Relaxed crystal structures

Mn3Be (Pm-3n), relaxed in PBE:
{"group": "Pm-3n", "cell": {"a": 4.299}, "sites": [["Mn", "6c", 0.25, 0, 0.5], ["Be", "2a", 0, 0, 0]]}

Mn3Zn (Pm-3n), relaxed in PBE:
{"group": "Pm-3n", "cell": {"a": 4.598}, "sites": [["Mn", "6c", 0.25, 0, 0.5], ["Zn", "2a", 0, 0, 0]]}
